Relaxed structures: HfNCl on BiTeI

In the stack, the two sheets are strained by up to about 3% to share a cell.

The stack (Bi9Cl26Hf26I9N26Te9), relaxed in r2SCAN+rVV10:
105
Lattice="12.9589 0 0 -6.4795 11.2228 0 0 0 27.52" pbc="T T F"
Te 2.16 1.248 6.985
Te 6.48 1.247 6.985
Te 10.799 1.246 6.985
Te -0.001 4.988 6.985
Te 4.319 4.988 6.985
Te 8.639 4.988 6.985
Te -2.159 8.729 6.985
Te 2.16 8.728 6.985
Te 6.48 8.729 6.985
Bi -0.001 0.001 8.715
Bi 8.639 0.001 8.713
Bi -2.158 3.741 8.713
Bi 2.16 3.739 8.714
Bi 6.48 3.74 8.71
Bi -4.32 7.482 8.712
Bi 0.001 7.482 8.714
Bi 4.319 7.483 8.712
Bi -2.161 11.221 8.714
I -0.001 2.492 10.809
I 4.312 2.495 10.798
I 8.637 2.486 10.796
I -2.154 6.231 10.802
I 2.157 6.24 10.805
I 6.482 6.239 10.787
I -4.316 9.978 10.806
I -0.002 9.974 10.809
I 4.321 9.979 10.807
Cl 11.275 0.747 14.322
Cl 1.807 1.607 14.322
Cl 5.303 2.473 14.339
Cl 8.785 3.344 14.342
Cl -0.687 4.202 14.323
Cl 2.807 5.055 14.331
Cl 6.289 5.922 14.35
Cl -3.187 6.794 14.335
Cl 0.309 7.651 14.321
Cl 3.798 8.51 14.328
Cl 7.281 9.376 14.328
Cl -2.182 10.243 14.322
Cl 1.31 11.108 14.325
Hf 5.793 0.458 16.12
Hf 9.282 1.321 16.121
Hf -0.189 2.184 16.119
Hf 3.3 3.048 16.121
Hf 6.789 3.911 16.124
Hf -2.681 4.774 16.122
Hf 0.808 5.637 16.119
Hf 4.297 6.501 16.122
Hf 7.786 7.364 16.123
Hf -1.684 8.228 16.12
Hf 1.805 9.09 16.119
Hf 5.294 9.954 16.12
Hf -4.176 10.818 16.119
N 0.31 0.17 16.558
N 3.799 1.033 16.558
N 7.289 1.896 16.56
N 10.778 2.76 16.559
N 1.306 3.623 16.559
N 4.794 4.486 16.561
N 8.285 5.35 16.561
N -1.185 6.214 16.558
N 2.302 7.076 16.558
N 5.792 7.941 16.56
N -3.677 8.804 16.559
N -0.188 9.666 16.558
N 3.301 10.529 16.558
N 5.792 0.458 18.269
N 9.282 1.321 18.269
N -0.189 2.184 18.269
N 3.3 3.047 18.269
N 6.79 3.911 18.269
N -2.68 4.774 18.269
N 0.808 5.638 18.268
N 4.297 6.501 18.268
N 7.787 7.364 18.269
N -1.684 8.227 18.269
N 1.805 9.091 18.268
N 5.294 9.954 18.268
N -4.176 10.817 18.268
Hf 0.31 0.17 18.706
Hf 3.799 1.033 18.706
Hf 7.288 1.896 18.706
Hf 10.777 2.76 18.706
Hf 1.307 3.623 18.706
Hf 4.796 4.486 18.706
Hf 8.285 5.35 18.706
Hf -1.185 6.213 18.706
Hf 2.304 7.076 18.706
Hf 5.793 7.94 18.705
Hf -3.677 8.803 18.706
Hf -0.189 9.666 18.706
Hf 3.301 10.529 18.706
Cl 11.276 0.745 20.504
Cl 1.804 1.609 20.503
Cl 5.294 2.474 20.503
Cl 8.784 3.336 20.502
Cl -0.686 4.199 20.503
Cl 2.803 5.061 20.502
Cl 6.292 5.925 20.502
Cl -3.18 6.79 20.502
Cl 0.309 7.651 20.504
Cl 3.799 8.513 20.501
Cl 7.288 9.378 20.503
Cl -2.181 10.241 20.502
Cl 1.306 11.105 20.504
